Relaxed surfaces of Ta3Fe7O18 (P312)

Miller indices refer to the conventional cell with roughly a = 5.6 Å, c = 12.6 Å. A slab's termination, or an adsorbate's site, needn't be the most stable one. Unless it was free, the lattice is the bulk crystal's, which may come from another functional.

A (0001) slab (7 Fe, 18 O and 3 Ta atoms, net moment 3.7 μB), relaxed in r2SCAN with the first 11 atoms held:
28
Lattice="5.5508 0 0 -2.7622 4.8147 0 0 0 25.7456" pbc="T T F"
O 0.038 0.035 11.415
O 2.785 1.624 11.684
Fe 1.856 0.051 11.814
Fe -0.903 1.626 11.843
Fe 1.899 3.256 11.859
O 0.017 3.267 11.964
O 1.614 0.397 13.73
O 4.455 1.234 13.713
O 2.33 3.279 13.725
Ta 0.051 0.04 14.855
Fe 2.825 1.648 14.855
O 3.332 0.016 7.685
O 1.235 1.995 7.688
O -1.547 2.792 7.764
Ta 2.805 1.598 8.675
Ta 0.096 3.252 8.653
O 1.67 2.888 9.897
O -0.458 4.808 9.866
O -1.043 1.997 9.967
O 3.997 0.474 16.041
O 1.185 1.258 16.034
O 3.296 3.318 16.04
Fe 3.738 0.109 17.845
Fe 0.958 1.636 17.842
Fe -1.864 3.272 17.883
O -0.001 3.28 18.163
O 0.041 0.035 18.429
O 2.805 1.709 18.424

A (0001) slab (14 Fe, 36 O and 6 Ta atoms, net moment 10 μB), relaxed in r2SCAN with the first 16 atoms held:
56
Lattice="5.5639 0 0 0 9.6067 0 0 0 27.4725" pbc="T T F"
O 2.363 0.009 12.62
O 4.434 2.003 12.617
O 1.667 2.797 12.626
O 5.145 4.813 12.62
O 1.652 6.807 12.617
O 4.449 7.6 12.626
Ta 2.822 1.601 13.736
Ta 0.04 3.205 13.736
Ta 0.04 6.404 13.736
Ta 2.822 8.008 13.736
O 3.977 2.797 14.847
O 1.195 7.6 14.847
O 3.281 0.009 14.853
O 1.21 2.003 14.855
O 0.499 4.813 14.853
O 3.992 6.807 14.855
O 2.869 5.645 6.504
Fe 3.083 7.389 7.152
O 4.274 2.54 7.698
Ta 3.28 4.178 7.668
O 2.134 8.816 7.673
O 4.738 7.665 7.779
O 1.819 3.761 8.641
O 4.222 5.12 8.877
Fe 1.91 9.435 9.345
Fe 4.583 1.7 9.352
O 0 0.056 9.63
Fe 4.78 7.911 9.613
O 2.753 1.472 9.931
O 2.921 7.847 10.04
O 5.508 3.063 10.345
O 0.221 6.472 10.315
Fe 1.823 3.061 10.526
Fe 4.703 4.777 10.686
Fe 2.001 6.394 10.805
O 2.771 4.678 10.989
O 0.091 9.482 16.484
Fe 0.861 1.591 16.667
Fe 3.723 9.581 16.787
Fe 1.039 7.864 16.947
O 2.918 7.866 17.127
O 2.641 1.668 17.158
O 5.505 3.044 17.433
O 0.109 6.276 17.542
O 2.862 4.86 17.843
Fe 3.646 3.108 17.859
Fe 0.952 4.632 18.127
Fe 3.843 6.503 18.12
O 4.204 0.317 18.596
O 1.043 8.564 18.831
O 3.688 2.862 19.694
O 0.728 4.013 19.8
O 4.152 7.343 19.774
Ta 5.146 8.981 19.805
Fe 5.343 2.586 20.32
O 5.557 0.842 20.969

A (10-13) slab (28 Fe, 72 O and 12 Ta atoms, net moment 20 μB), relaxed in r2SCAN with the first 44 atoms held:
112
Lattice="5.5508 0 0 2.756 19.1233 0 0 0 27.4014" pbc="T T F"
Fe 0.973 2.491 11.392
O 2.34 8.969 11.531
O 2.791 2.741 11.703
O 3.956 5.395 11.678
Ta 2.8 7.03 11.737
O 2.785 11.513 11.96
Fe 4.642 11.595 12.121
O 5.6 1.187 12.33
Ta 2.772 15.978 12.273
O 3.918 17.629 12.348
Fe 3.719 1.248 12.416
O 2.304 14.083 12.433
Ta 5.582 5.822 12.791
O 4.414 7.459 12.837
O 5.563 10.099 12.837
O 6.759 16.987 12.886
O 6.044 3.877 13.015
Fe 1.86 10.399 13.143
O 1.652 6.864 13.364
Fe 0.969 0.031 13.499
O 2.833 0.133 13.621
O 4.447 12.531 13.781
Fe 4.672 9.167 14.179
O 3.281 15.534 14.16
O 3.981 2.366 14.325
O 2.825 9.261 14.296
O 7.167 11.901 14.314
Fe 2.786 13.562 14.381
Fe 6.518 17.986 14.557
O 5.129 5.341 14.696
O 1.194 1.767 14.844
Ta 5.588 3.402 14.903
O 2.785 18.236 14.868
O 5.574 7.885 15.126
Fe 1.879 7.967 15.286
Ta 5.56 12.35 15.438
O 6.707 14.001 15.514
O 5.594 16.683 15.496
O 5.092 10.455 15.598
Fe 3.712 16.743 15.581
Ta 2.82 2.194 15.957
O 1.651 3.831 16.002
O 2.8 6.471 16.002
O 3.997 13.36 16.051
O 0.538 2.988 7.592
O 4.548 18.552 7.634
O 2.836 16.171 7.83
O 4.415 0 8.145
O 3.862 9.716 8.101
Fe 4.441 16.821 8.117
O 5.468 5.821 8.208
Fe 5.412 1.538 8.404
O 5.048 12.423 8.474
O 5.419 15.251 8.455
Fe 3.815 6.19 8.584
O 6.65 9.088 8.551
Fe 0.902 4.369 8.656
Ta 5.396 10.671 8.875
O 2.778 4.74 8.995
Fe 7.284 15.347 8.952
Ta 2.832 0.267 9.141
O 3.759 2.116 9.236
Ta 2.638 9.474 9.569
O 2.666 13.788 9.596
O 1.242 1.299 9.724
O 1.637 11.146 9.744
Fe 4.571 13.975 9.709
O 5.026 17.525 9.655
O 3.249 7.495 9.788
Fe 3.731 3.677 10.304
O 5.634 3.691 10.287
O 4.439 10.373 10.425
O 7.173 16.17 10.635
Fe 1.853 12.821 10.999
O 6.141 19.083 11.019
O 5.534 12.926 11.076
O 4.347 15.46 11.133
O 1.199 6.013 11.212
Fe 5.547 17.077 11.393
O 3.329 0.337 16.222
Fe 4.648 6.813 16.348
O 4.446 3.241 16.577
Fe 6.492 15.501 16.668
O 1.724 9.122 16.79
O 2.834 15.695 16.875
O 4.018 17.986 17.211
O 4.407 8.375 17.424
O 5.989 11.889 17.395
Fe 1.936 5.746 17.558
O 5.605 5.698 17.563
Fe 5.543 9.955 17.585
O 2.385 1.777 17.911
O 6.638 17.237 17.858
Fe 3.749 14.53 18.002
O 5.605 14.609 18.098
Ta 5.67 18.926 18.188
Fe 4.637 4.214 18.273
Ta 2.636 8.903 18.42
O 2.809 4.469 18.595
Ta 2.903 17.608 18.688
O 2.323 7.127 18.811
Fe 6.486 13.046 18.769
O 2.823 13.165 18.907
O 3.975 10.29 18.952
Fe 1.661 3.045 19.108
O 4.494 0.038 19.194
O 6.754 9.815 19.164
O 3.279 15.97 19.393
O 4.387 18.642 19.547
O 5.511 3.379 19.604
Fe 3.943 11.925 19.748
O 5.518 12.606 20.267

A (10-11) slab (21 Fe, 54 O and 9 Ta atoms, net moment 15 μB), relaxed in r2SCAN with the first 32 atoms held:
84
Lattice="5.5508 0 0 -2.7684 13.4505 0 0 0 28.4248" pbc="T T F"
O 2.791 0.068 11.95
O 3.287 4.651 11.998
O 0.494 8.989 11.974
Fe 4.648 0.216 12.053
O 0.049 6.293 12.636
Fe 3.719 6.387 12.683
O -0.422 11.072 12.769
O 4.453 1.823 13.077
Fe 2.792 3.015 13.121
O 2.8 12.683 13.389
Fe -0.902 13.092 13.519
O 1.622 1.518 13.844
O -1.57 8.272 13.841
O 1.162 3.936 13.914
Ta 0.038 9.458 13.863
Fe 0.969 5.823 14.212
O 2.833 5.97 14.271
Ta 0.016 2.443 14.624
O 1.194 7.988 14.581
O 1.651 10.354 14.632
O 4.003 3.622 14.691
Fe 1.909 12.493 15.012
O 0.063 12.631 15.07
Ta 2.82 8.888 15.362
O -1.11 10.077 15.377
O 5.098 0.846 15.658
Fe 3.762 5.29 15.695
O 0.029 5.657 15.852
O 0.525 2.94 16.499
O 3.282 7.278 16.474
O 2.811 11.807 16.451
Fe -0.883 11.955 16.554
O 0.099 1.56 7.254
O 0.335 5.793 7.467
Fe 1.773 1.975 7.652
Fe 1.045 7.293 8.044
O 2.771 7.792 8.111
O 2.305 12.603 8.434
O 1.663 3.537 8.563
O 2.74 0.873 8.789
Fe 4.67 1.147 8.806
Fe 0 4.639 8.831
O 4.341 3.124 9.199
O 1.144 10.122 9.364
O 3.988 5.605 9.562
Fe 3.754 7.577 9.646
O 0.124 7.66 9.633
Ta 2.672 11.307 9.637
O -1.628 9.68 10.041
Ta 2.837 4.124 10.149
O 1.26 5.295 10.228
O -1.112 12.068 10.214
Fe 1.891 0.718 10.483
O 0.024 0.865 10.516
Ta -0.037 10.517 10.831
O 2.335 2.523 11.14
O 1.669 11.758 11.142
Fe 0.972 7.05 11.184
O 2.801 7.361 11.333
O 2.926 4.472 17.13
Fe 1.058 4.654 17.16
O 2.44 9.393 17.284
Fe -0.205 1.294 17.529
O 1.537 0.304 17.693
O 0 10.986 17.877
Fe 1.891 11.392 18.079
O 1.396 6.523 18.165
O 1.536 13.271 18.257
Ta 2.968 7.874 18.418
O 3.957 2.173 18.588
Fe 3.903 4.098 18.752
O 0.273 4.162 18.808
O 4.16 6.336 18.802
Ta 2.654 0.666 19.16
O -0.995 8.695 19.396
Fe -0.867 10.791 19.535
O 2.94 11.042 19.461
Ta 0.272 6.984 19.62
O 1.74 8.269 19.843
O 1.617 1.953 20.073
O -0.262 12.52 20.141
O 2.989 4.33 20.249
Fe 1.291 3.877 20.333
O 0.551 5.726 20.907

A (10-12) slab (21 Fe, 54 O and 9 Ta atoms, net moment 15.8 μB), relaxed in r2SCAN with the first 32 atoms held:
84
Lattice="5.5508 0 0 -0.0062 15.8154 0 0 0 27.8855" pbc="T T F"
O 1.193 7.869 11.597
Ta 2.8 9 11.956
O 3.956 7.386 12.226
O 0.012 12.227 12.419
Fe 0.973 4.483 12.526
O 3.287 2.001 12.628
Fe 1.86 12.581 12.66
O 2.791 4.79 12.781
O 4.414 9.64 12.948
O 4.447 14.798 12.857
Fe 2.792 0.113 13.239
Ta 0.031 8.027 13.231
O 1.616 14.288 13.506
O 1.652 9.163 13.583
O 0.049 3.394 13.706
Fe 3.719 3.47 13.778
O 0.494 6.166 13.839
Fe 4.672 11.582 13.921
O 2.825 11.698 14.016
O 1.162 0.77 14.261
Ta 0.009 14.953 14.517
O 4.003 0.249 14.916
Fe 0.969 2.495 15.083
O 0.023 10.515 15.105
O 5.092 13.128 15.053
O 2.833 2.62 15.182
O 5.129 7.937 15.193
Fe 1.879 10.628 15.246
O 3.981 4.948 15.425
Ta 0.038 6.079 15.783
O 1.194 4.465 16.053
O 2.8 9.306 16.246
O 0.086 0.372 7.185
O 5.056 13.509 7.648
Fe 1.738 0.7 7.723
O 3.857 10.854 7.898
O 1.083 10.334 8.443
Ta 5.391 11.893 8.482
O 2.713 15.136 8.483
Fe 4.655 15.223 8.469
O 0.316 4.437 8.732
O 1.583 1.959 9.034
O 1.582 12.571 9.29
Ta 2.658 10.798 9.395
O 4.298 1.408 9.47
Fe 5.496 2.929 9.62
Fe 1.01 5.793 9.659
O 2.781 6.013 9.797
O 3.185 9.079 10.048
O 4.391 11.991 10.049
Fe 1.848 14.413 10.019
O 5.537 14.67 10.118
O 4.014 3.592 10.622
Ta 2.817 1.999 10.687
O 1.249 3.099 11.147
O 2.32 0.216 11.218
O 0.109 5.525 11.266
Fe 3.756 5.525 11.26
O 2.781 13.513 11.325
Fe 4.641 13.561 11.379
O 2.282 10.868 11.452
Fe 3.782 1.531 16.325
Fe 4.684 9.508 16.454
O 0.489 14.828 16.526
O 0.049 1.83 16.668
O 1.584 11.966 16.806
Fe 5.388 12.924 16.941
Ta 2.88 5.168 16.981
O 1.583 6.753 17.038
O 4.338 11.356 17.215
O 4.397 6.37 17.315
Fe 1.025 0.47 17.56
O 2.91 0.572 17.662
Fe 1.871 8.603 17.726
O 0.166 9.019 17.793
O 3.099 3.808 18.071
Ta 2.739 11.808 18.28
O 4.05 13.517 18.266
O 2.544 10.072 18.855
Fe 3.922 15.273 18.912
O 0.22 15.72 19.19
O 1.644 12.833 19.468
Fe 1.391 14.55 20.046
O 2.957 15.283 20.401
